Relaxed surfaces of K7Cs (Fm-3m)

Miller indices refer to the conventional cell with roughly a = 13.8 Å. A slab's termination, or an adsorbate's site, needn't be the most stable one. Unless it was free, the lattice is the bulk crystal's, which may come from another functional.

A (111) slab (2 Cs and 14 K atoms), relaxed in r2SCAN with the first 8 atoms held:
16
Lattice="9.7506 0 0 -4.8753 8.4443 0 0 0 28.322" pbc="T T F"
K 2.438 1.407 12.171
K 7.313 1.407 12.171
K 0 5.63 12.171
K 4.875 5.63 12.171
Cs 0 0 16.151
K 4.875 0 16.151
K -2.438 4.222 16.151
K 2.438 4.222 16.151
Cs 4.875 2.815 7.622
K 0 2.813 8.457
K -2.439 7.038 8.457
K 2.439 7.038 8.457
K 4.875 2.815 19.895
K 0 2.844 20.128
K -2.412 7.022 20.128
K 2.412 7.022 20.128

A (110) slab (3 Cs and 21 K atoms), relaxed in r2SCAN:
24
Lattice="9.7506 0 0 0 13.7894 0 0 0 31.0059" pbc="T T F"
K 2.41 3.646 8.551
K 7.341 3.646 8.551
Cs 4.875 13.143 9.903
K 0 7.241 10.598
K 0 13.753 10.756
K 4.875 7.041 10.892
K 2.521 3.281 13.002
K 7.229 3.281 13.002
K 2.435 10.438 13.221
K 7.316 10.438 13.221
K 4.875 0.015 15.503
K 0 0.091 15.503
Cs 0 6.71 15.503
K 4.875 6.832 15.503
K 2.435 10.438 17.784
K 7.316 10.438 17.784
K 2.521 3.281 18.004
K 7.229 3.281 18.004
K 4.875 7.041 20.114
K 0 13.753 20.25
K 0 7.241 20.408
Cs 4.875 13.143 21.103
K 2.41 3.646 22.455
K 7.341 3.646 22.455

A (211) slab (4 Cs and 28 K atoms), relaxed in r2SCAN with the first 16 atoms held:
32
Lattice="9.7506 0 0 0 23.884 0 0 0 29.0464" pbc="T T F"
K 0 7.961 12.412
K 4.875 7.961 12.412
K 0 19.903 12.412
Cs 4.875 19.903 12.412
K 2.438 3.981 13.82
K 7.313 3.981 13.82
K 2.438 15.923 13.82
K 7.313 15.923 13.82
K 0 0 15.227
K 4.875 0 15.227
Cs 0 11.942 15.227
K 4.875 11.942 15.227
K 2.438 7.961 16.634
K 7.313 7.961 16.634
K 2.438 19.903 16.634
K 7.313 19.903 16.634
K 2.481 8.199 8.474
K 7.269 8.199 8.474
Cs 0 3.905 9.012
K 4.875 4.137 9.795
K 2.493 12.025 11.03
K 7.258 12.025 11.03
K 2.423 0.138 11.214
K 7.327 0.138 11.214
K 0 4.103 17.76
K 4.875 15.9 17.785
K 0 16.04 17.983
Cs 4.875 3.711 18.503
K 2.441 12.097 19.448
K 7.31 12.097 19.448
K 0 8.036 20.481
K 4.875 8.299 20.553

A (331) slab (4 Cs and 28 K atoms), relaxed in r2SCAN with the first 12 atoms held:
32
Lattice="9.7506 0 0 4.8753 21.251 0 0 0 29.0341" pbc="T T F"
Cs 4.875 1.118 12.935
K 9.751 1.118 12.935
K 7.313 11.744 12.935
K 12.188 11.744 12.935
K 2.438 5.033 14.517
K 7.313 5.033 14.517
K 4.875 15.659 14.517
K 9.751 15.659 14.517
K 4.875 8.948 16.099
Cs 9.751 8.948 16.099
K 7.313 19.573 16.099
K 12.188 19.573 16.099
K 9.751 20.932 8.389
K 4.875 21.097 8.614
Cs 4.875 14.423 9.274
K 2.424 3.898 9.763
K 7.327 3.898 9.763
K 9.751 14.616 10.073
K 9.751 7.864 11.228
K 4.875 7.782 11.515
K 7.282 18.303 11.518
K 12.219 18.303 11.518
K 9.751 2.218 17.285
K 4.875 2.234 17.39
K 7.299 13.102 17.568
K 12.202 13.102 17.568
K 9.751 17.156 19.114
K 2.458 5.633 19.213
K 7.292 5.633 19.213
Cs 4.875 16.977 19.824
K 2.458 0.175 20.568
K 7.293 0.175 20.568
